Relaxed structures from a DFT study of Hf(OtBu)4 adsorbed on bare Mo(110)

They can include metastable forms and reference structures, such as a clean host or a free molecule. Learned potentials proposed many of the starting structures, and made any amorphous part.

A slab (C16H36HfMo88O4), relaxed in r2SCAN+rVV10 with the first 44 atoms held:
145
Lattice="12.9631 0 0 -6.1003 11.8623 0 0 0 31" pbc="T T F"
Mo 6.482 0 5
Mo 9.15 0.539 5
Mo 11.819 1.078 5
Mo 1.525 1.618 5
Mo 4.194 2.157 5
Mo 6.863 2.696 5
Mo 9.532 3.235 5
Mo -0.762 3.774 5
Mo 1.906 4.314 5
Mo 4.575 4.853 5
Mo 7.244 5.392 5
Mo -3.05 5.931 5
Mo -0.381 6.47 5
Mo 2.288 7.01 5
Mo 4.957 7.549 5
Mo 7.625 8.088 5
Mo -2.669 8.627 5
Mo 0 9.166 5
Mo 2.669 9.706 5
Mo 5.338 10.245 5
Mo -4.957 10.784 5
Mo -2.288 11.323 5
Mo 0 0 7.223
Mo 2.669 0.539 7.223
Mo 5.338 1.078 7.223
Mo 8.007 1.618 7.223
Mo 10.676 2.157 7.223
Mo 0.381 2.696 7.223
Mo 3.05 3.235 7.223
Mo 5.719 3.774 7.223
Mo 8.388 4.314 7.223
Mo -1.906 4.853 7.223
Mo 0.763 5.392 7.223
Mo 3.431 5.931 7.223
Mo 6.1 6.47 7.223
Mo 8.769 7.01 7.223
Mo -1.525 7.549 7.223
Mo 1.144 8.088 7.223
Mo 3.813 8.627 7.223
Mo 6.482 9.166 7.223
Mo -3.813 9.706 7.223
Mo -1.144 10.245 7.223
Mo 1.525 10.784 7.223
Mo 4.194 11.323 7.223
Mo 7.606 8.105 9.408
Mo 9.14 0.551 9.452
Mo 11.817 1.074 9.457
Mo 1.535 1.609 9.456
Mo 4.204 2.168 9.462
Mo 6.888 2.721 9.479
Mo 9.556 3.256 9.487
Mo -0.757 3.772 9.457
Mo 1.903 4.313 9.459
Mo 4.575 4.858 9.454
Mo 7.248 5.388 9.461
Mo -3.038 5.921 9.472
Mo -0.4 6.455 9.486
Mo 2.285 7.009 9.457
Mo 4.958 7.546 9.456
Mo -2.673 8.63 9.452
Mo -0.019 9.145 9.478
Mo 2.664 9.701 9.46
Mo 5.319 10.255 9.453
Mo -4.957 10.783 9.46
Mo -2.286 11.322 9.455
Mo 0.38 11.859 9.452
Mo 8.745 7.037 11.541
Mo 2.678 0.534 11.591
Mo 5.33 1.078 11.564
Mo 8.008 1.604 11.595
Mo 10.672 2.113 11.57
Mo 0.411 2.668 11.565
Mo 3.058 3.226 11.576
Mo 5.717 3.775 11.637
Mo 0.805 5.389 11.573
Mo 3.441 5.934 11.585
Mo 6.093 6.501 11.577
Mo 1.149 8.097 11.626
Mo 3.809 8.632 11.584
Mo 6.487 9.158 11.574
Mo -3.831 9.708 11.584
Mo -1.15 10.257 11.605
Mo 1.543 10.806 11.567
Mo 4.199 11.304 11.597
Mo 6.866 11.839 11.577
Mo -1.845 4.803 11.749
Mo 8.382 4.371 11.791
Mo -1.57 7.542 11.773
H 5.89 3.087 13.648
H 0.952 8.868 13.681
H -0.16 2.315 13.791
H -0.724 10.301 13.754
O -1.788 4.74 13.877
O -1.578 7.533 13.93
H 7.918 1.842 13.987
O 8.368 4.499 13.993
H 0.867 4.596 13.987
Hf 9.652 6.223 14.04
H 11.048 2.178 14.138
H 5.803 4.856 14.144
H 0.96 7.22 14.422
H 6.379 8.055 14.365
C -0.953 2.544 14.522
C 6.071 3.842 14.452
H -2.341 9.931 14.465
C 0.658 8.256 14.563
H -4.703 9.736 14.607
C -1.267 9.845 14.61
C -0.842 8.394 14.822
C 7.525 3.771 14.911
C -1.026 4.022 14.871
C 7.981 2.319 14.977
C 0.374 4.602 14.972
H 5.382 3.537 15.243
H 9.013 2.232 15.316
H -0.702 1.944 15.402
H 0.349 5.619 15.355
O 8.684 7.246 15.375
H 1.245 8.682 15.381
C 6.377 7.929 15.453
H -0.974 10.475 15.454
H 7.338 1.742 15.646
H 0.994 3.991 15.633
H 6.009 6.925 15.674
C -4.745 9.583 15.691
H 5.675 8.651 15.877
C 7.785 8.153 16
H -3.765 9.792 16.121
H 7.503 10.299 16.102
H 10.306 3.577 16.22
C -1.742 4.166 16.212
C 7.595 4.405 16.299
H 7.155 5.397 16.277
C -1.152 7.98 16.26
H -1.993 5.211 16.417
H -2.228 7.989 16.432
H -0.773 6.977 16.462
H 8.619 4.502 16.654
H -1.102 3.814 17.023
H 7.041 3.789 17.011
H -0.673 8.664 16.963
C 7.828 7.916 17.51
H 7.517 6.901 17.757
H -4.12 8.065 17.886
H 7.165 8.614 18.025

The free adsorbate (C16H36HfO4), relaxed in r2SCAN+rVV10:
57
C16H36HfO4
Hf -0.014 0.103 -0.236
C 2.716 1.526 -3.036
C 2.002 2.153 -1.841
C 1.294 3.44 -2.251
C 2.986 2.417 -0.705
O 1.027 1.24 -1.386
H 3.478 2.198 -3.435
H 3.197 0.593 -2.736
H 1.997 1.305 -3.826
H 2.007 4.179 -2.621
H 0.766 3.864 -1.395
H 0.567 3.233 -3.038
H 2.46 2.843 0.153
H 3.768 3.114 -1.012
H 3.456 1.482 -0.393
C -1.43 3.327 1.901
C -1.899 1.876 1.848
C -3.31 1.787 1.272
C -1.84 1.238 3.232
O -1.029 1.164 0.997
H -1.446 3.762 0.9
H -2.074 3.924 2.55
H -0.409 3.377 2.283
H -4.024 2.327 1.897
H -3.332 2.216 0.268
H -3.622 0.744 1.208
H -2.141 0.191 3.173
H -0.821 1.281 3.621
H -2.502 1.752 3.931
C 1.812 -3.334 0.907
C 1.937 -1.941 1.516
C 1.426 -1.931 2.954
C 3.38 -1.451 1.451
O 1.139 -1.057 0.759
H 2.417 -4.058 1.457
H 0.772 -3.662 0.932
H 2.146 -3.32 -0.132
H 0.384 -2.255 2.983
H 1.485 -0.922 3.364
H 2.016 -2.599 3.584
H 3.72 -1.427 0.414
H 3.452 -0.442 1.861
H 4.043 -2.106 2.02
C -2.588 -2.691 -0.451
C -2.052 -2.011 -1.708
C -3.194 -1.418 -2.527
C -1.239 -2.995 -2.544
O -1.199 -0.956 -1.319
H -3.256 -3.517 -0.701
H -1.759 -3.084 0.143
H -3.139 -1.971 0.157
H -3.884 -2.195 -2.859
H -2.797 -0.904 -3.404
H -3.747 -0.695 -1.925
H -1.858 -3.829 -2.881
H -0.412 -3.392 -1.953
H -0.827 -2.491 -3.419

A slab (C16H36HfMo88O4), relaxed in rev-vdW-DF2 with the first 44 atoms held:
145
Lattice="12.98 0 0 -6.1082 11.8777 0 0 0 31.0403" pbc="T T F"
Mo 6.49 0 5.006
Mo 9.162 0.54 5.006
Mo 11.834 1.079 5.006
Mo 1.527 1.62 5.006
Mo 4.199 2.16 5.006
Mo 6.872 2.7 5.006
Mo 9.544 3.239 5.006
Mo -0.763 3.779 5.006
Mo 1.909 4.32 5.006
Mo 4.581 4.859 5.006
Mo 7.253 5.399 5.006
Mo -3.054 5.939 5.006
Mo -0.382 6.478 5.006
Mo 2.291 7.019 5.006
Mo 4.963 7.559 5.006
Mo 7.635 8.098 5.006
Mo -2.673 8.638 5.006
Mo 0 9.178 5.006
Mo 2.673 9.719 5.006
Mo 5.345 10.258 5.006
Mo -4.963 10.798 5.006
Mo -2.291 11.338 5.006
Mo 0 0 7.232
Mo 2.672 0.54 7.232
Mo 5.345 1.079 7.232
Mo 8.017 1.62 7.232
Mo 10.69 2.16 7.232
Mo 0.381 2.7 7.232
Mo 3.054 3.239 7.232
Mo 5.726 3.779 7.232
Mo 8.399 4.32 7.232
Mo -1.909 4.859 7.232
Mo 0.764 5.399 7.232
Mo 3.435 5.939 7.232
Mo 6.108 6.478 7.232
Mo 8.78 7.019 7.232
Mo -1.527 7.559 7.232
Mo 1.145 8.098 7.232
Mo 3.818 8.638 7.232
Mo 6.49 9.178 7.232
Mo -3.818 9.719 7.232
Mo -1.146 10.258 7.232
Mo 1.527 10.798 7.232
Mo 4.199 11.338 7.232
Mo 7.617 8.115 9.42
Mo 9.153 0.551 9.462
Mo 11.832 1.075 9.467
Mo 1.536 1.612 9.466
Mo 4.209 2.169 9.471
Mo 6.898 2.724 9.489
Mo 9.568 3.265 9.5
Mo -0.759 3.779 9.47
Mo 1.906 4.318 9.47
Mo 4.582 4.863 9.464
Mo 7.26 5.395 9.473
Mo -3.042 5.928 9.487
Mo -0.405 6.461 9.501
Mo 2.286 7.019 9.468
Mo 4.964 7.555 9.467
Mo -2.675 8.637 9.464
Mo -0.02 9.156 9.489
Mo 2.668 9.715 9.469
Mo 5.327 10.267 9.464
Mo -4.962 10.797 9.47
Mo -2.289 11.336 9.465
Mo 0.381 11.874 9.46
Mo 2.679 0.536 11.606
Mo 5.335 1.077 11.574
Mo 8.018 1.607 11.604
Mo 10.683 2.115 11.578
Mo 0.41 2.671 11.576
Mo 3.062 3.233 11.589
Mo 5.726 3.785 11.64
Mo 0.808 5.398 11.586
Mo 3.444 5.942 11.601
Mo 6.098 6.507 11.59
Mo 8.759 7.043 11.561
Mo 1.151 8.105 11.628
Mo 3.813 8.642 11.596
Mo 6.495 9.17 11.585
Mo -3.834 9.725 11.595
Mo -1.151 10.27 11.611
Mo 1.545 10.818 11.578
Mo 4.203 11.319 11.612
Mo 6.875 11.854 11.59
Mo 8.398 4.381 11.815
Mo -1.845 4.805 11.781
Mo -1.578 7.546 11.8
H 5.876 3.092 13.664
H 0.936 8.868 13.717
H -0.121 2.315 13.807
H -0.764 10.33 13.783
O -1.782 4.731 13.913
H 7.896 1.818 13.988
O 8.365 4.495 14.014
H 0.883 4.623 14.013
O -1.587 7.555 13.962
Hf 9.661 6.226 14.066
H 11.1 2.145 14.179
H 5.787 4.857 14.207
H 6.299 7.967 14.361
C 6.064 3.83 14.492
H -4.835 9.736 14.543
H -2.381 9.963 14.519
C -0.913 2.53 14.556
H 0.972 7.26 14.558
C 0.643 8.302 14.638
C -1.298 9.878 14.657
C 7.525 3.752 14.94
C -1.004 4.011 14.911
C -0.865 8.426 14.875
C 7.985 2.295 14.987
C 0.395 4.608 15.01
H 9.033 2.207 15.303
H 5.376 3.499 15.286
H -0.637 1.929 15.439
H 0.365 5.626 15.411
O 8.652 7.268 15.37
H 1.213 8.792 15.445
C 6.315 7.879 15.461
H -0.994 10.519 15.501
C -4.871 9.606 15.638
H 7.353 1.708 15.672
H 1.034 3.99 15.66
H 5.977 6.866 15.725
H 5.59 8.6 15.87
C 7.725 8.165 15.987
H 7.366 10.313 16.037
H -3.889 9.863 16.062
H 10.353 3.53 16.278
C -1.716 4.139 16.261
C 7.613 4.371 16.339
H 7.191 5.379 16.334
C -1.195 8.004 16.312
H -1.983 5.186 16.476
H -0.819 6.992 16.516
H -2.28 8.018 16.476
H 8.648 4.439 16.695
H -0.717 8.689 17.028
H -1.058 3.791 17.072
H 7.046 3.754 17.051
C 7.792 7.965 17.507
H 7.519 6.938 17.785
H -4.171 8.165 17.876
H 7.101 8.655 18.015

A slab (C16H36HfMo88O4), relaxed in vdW-DF2 with the first 44 atoms held:
145
Lattice="13.3105 0 0 -6.2638 12.1802 0 0 0 31.8308" pbc="T T F"
Mo 6.656 0 5.134
Mo 9.395 0.553 5.134
Mo 12.136 1.107 5.134
Mo 1.566 1.661 5.134
Mo 4.306 2.215 5.134
Mo 7.047 2.768 5.134
Mo 9.787 3.322 5.134
Mo -0.782 3.875 5.134
Mo 1.957 4.43 5.134
Mo 4.698 4.983 5.134
Mo 7.438 5.536 5.134
Mo -3.132 6.09 5.134
Mo -0.391 6.643 5.134
Mo 2.349 7.198 5.134
Mo 5.09 7.751 5.134
Mo 7.829 8.305 5.134
Mo -2.741 8.858 5.134
Mo 0 9.412 5.134
Mo 2.74 9.966 5.134
Mo 5.481 10.52 5.134
Mo -5.09 11.073 5.134
Mo -2.349 11.626 5.134
Mo 0 0 7.417
Mo 2.74 0.553 7.417
Mo 5.481 1.107 7.417
Mo 8.222 1.661 7.417
Mo 10.962 2.215 7.417
Mo 0.391 2.768 7.417
Mo 3.132 3.322 7.417
Mo 5.872 3.875 7.417
Mo 8.613 4.43 7.417
Mo -1.957 4.983 7.417
Mo 0.783 5.536 7.417
Mo 3.523 6.09 7.417
Mo 6.264 6.643 7.417
Mo 9.004 7.198 7.417
Mo -1.566 7.751 7.417
Mo 1.175 8.305 7.417
Mo 3.915 8.858 7.417
Mo 6.656 9.412 7.417
Mo -3.915 9.966 7.417
Mo -1.175 10.52 7.417
Mo 1.566 11.073 7.417
Mo 4.306 11.626 7.417
Mo 9.385 0.564 9.705
Mo 12.13 1.102 9.709
Mo 1.572 1.654 9.709
Mo 4.313 2.22 9.71
Mo 7.077 2.796 9.734
Mo -0.779 3.877 9.717
Mo 1.956 4.432 9.71
Mo 4.702 4.985 9.708
Mo 7.452 5.54 9.719
Mo 2.344 7.2 9.713
Mo 5.089 7.747 9.708
Mo 7.809 8.322 9.662
Mo -2.746 8.849 9.713
Mo -0.024 9.386 9.734
Mo 2.739 9.966 9.71
Mo 5.463 10.528 9.709
Mo -5.086 11.073 9.711
Mo -2.347 11.622 9.709
Mo 0.392 12.178 9.7
Mo 9.813 3.354 9.752
Mo -3.118 6.08 9.754
Mo -0.422 6.62 9.753
Mo 2.751 0.548 11.898
Mo 5.466 1.104 11.873
Mo 8.221 1.644 11.89
Mo 10.949 2.175 11.866
Mo 0.426 2.734 11.86
Mo 3.139 3.317 11.884
Mo 5.867 3.882 11.899
Mo 0.822 5.538 11.881
Mo 3.533 6.092 11.893
Mo 6.255 6.673 11.884
Mo 8.999 7.211 11.889
Mo 1.191 8.306 11.895
Mo 3.907 8.86 11.895
Mo 6.664 9.399 11.874
Mo -3.933 9.972 11.883
Mo -1.176 10.534 11.886
Mo 1.584 11.094 11.877
Mo 4.311 11.606 11.905
Mo 7.048 12.162 11.884
Mo 8.595 4.503 12.147
Mo -1.884 4.921 12.121
Mo -1.625 7.752 12.145
H 6.054 3.366 14.17
H 0.835 8.976 14.239
H -0.189 2.471 14.25
H -1.03 10.53 14.285
O 8.553 4.661 14.45
O -1.853 4.852 14.352
O -1.665 7.755 14.42
H 8.125 1.965 14.452
H 0.834 4.827 14.463
Hf 9.899 6.391 14.493
H 11.439 2.232 14.768
H 5.937 4.98 14.945
H 6.398 8.108 14.86
H -5.082 9.949 15.005
C -0.907 2.659 15.057
C 6.265 3.949 15.08
H -2.545 10.158 15.133
C 0.543 8.58 15.221
C -1.462 10.097 15.2
H 0.932 7.569 15.32
C 8.255 2.423 15.44
C 7.762 3.883 15.439
C -1.031 4.157 15.38
C -0.986 8.646 15.402
C 0.364 4.799 15.452
H 9.312 2.361 15.699
H 0.307 5.812 15.841
O 8.844 7.47 15.778
H -0.536 2.11 15.929
H 5.658 3.488 15.866
C 6.461 7.994 15.945
H 1.037 9.217 15.963
H -1.118 10.737 16.019
H 1.018 4.212 16.104
C 8.203 9.81 16.088
H 7.682 1.824 16.154
H 6.188 6.968 16.197
C 7.883 8.34 16.439
H 5.724 8.663 16.399
H -4.144 10.108 16.506
H 7.436 10.474 16.497
H 10.701 3.65 16.8
C -1.732 4.29 16.751
C 7.923 4.493 16.849
C -1.345 8.181 16.831
H 7.462 5.474 16.895
H -2.032 5.321 16.953
H -0.963 7.177 17.02
H -2.423 8.184 16.984
H 8.966 4.594 17.138
H -1.048 3.984 17.547
H 7.431 3.846 17.581
H -0.887 8.852 17.563
C 8 8.133 17.967
H 7.774 7.102 18.246
H -4.3 8.367 18.309
H 7.301 8.79 18.492
